Relaxed structures: Fm-3m VN(100) on P4/nmm PbClF(001)

2 cells of VN(100) on 1 of PbClF(001), with [010] along [100]; the film is strained by −0.3% and −0.3% in the plane and +0.4% along its normal. The learned potential PET-MAD placed the film on the substrate, for up to three pairs of terminations. DFT then relaxed up to 6 Å on each side of the interface, with the rest of the substrate held and the rest of the film rigid, and the same atoms of each slab alone.

The interface (6 Cl, 6 F, 12 N, 6 Pb and 12 V atoms), relaxed in r2SCAN+rVV10:
42
Lattice="4.0876 0 0 0 4.0876 0 0 0 46.08" pbc="T T F"
Cl 2.05 0.005 6.887
Pb 4.081 2.035 7.972
F 0.001 0.006 9.469
F 2.046 2.047 9.465
Pb 2.044 0.002 10.95
Cl 0 2.044 12.018
Cl 2.044 0 14.159
Pb 0 2.044 15.204
F 0 0 16.685
F 2.044 2.044 16.685
Pb 2.044 0 18.167
Cl 0 2.044 19.212
Cl 2.044 0 21.353
Pb 0 2.044 22.404
F 4.085 0 23.882
F 2.044 2.048 23.884
Pb 2.039 0.007 25.369
Cl 0 2.045 26.323
N 2.064 2.003 28.784
N 0.033 4.066 28.783
V 4.081 2.053 28.964
V 2.093 4.032 29.045
N 0.093 1.935 30.94
V 2.163 2.055 30.852
V 4.059 3.951 30.853
N 2.039 4.076 30.942
V 0.096 1.968 33.034
N 2.12 2.021 32.955
N 0.001 4.018 32.955
V 2.017 4.087 33.034
N 0.037 1.992 35.01
V 2.081 1.992 35.01
V 0.037 4.036 35.01
N 2.081 4.036 35.01
N 2.087 1.988 37.045
N 0.043 4.032 37.045
V 0.042 1.987 37.16
V 2.086 4.031 37.16
V 2.079 1.993 38.963
V 0.035 4.036 38.963
N 0.04 1.994 39.214
N 2.084 4.037 39.214

The strained slab of Fm-3m VN(100) alone (12 N and 12 V atoms), relaxed in r2SCAN+rVV10:
24
Lattice="4.0876 0 0 0 4.0876 0 0 0 24" pbc="T T F"
N 2.166 1.838 6.762
N 0.132 3.894 6.761
V 0.103 1.878 7.043
V 2.196 3.865 7.041
N 0.181 1.782 8.948
V 2.246 1.918 8.875
V 0.054 3.799 8.872
N 2.118 3.938 8.948
N 2.218 1.889 10.961
N 0.083 3.85 10.96
V 0.204 1.778 11.051
V 2.097 3.967 11.052
N 0.124 1.84 13.016
V 2.168 1.84 13.016
V 0.124 3.883 13.016
N 2.168 3.883 13.016
N 2.173 1.835 15.052
N 0.13 3.879 15.052
V 0.129 1.835 15.167
V 2.173 3.878 15.167
V 2.166 1.84 16.969
V 0.122 3.884 16.969
N 0.126 1.841 17.22
N 2.17 3.885 17.22
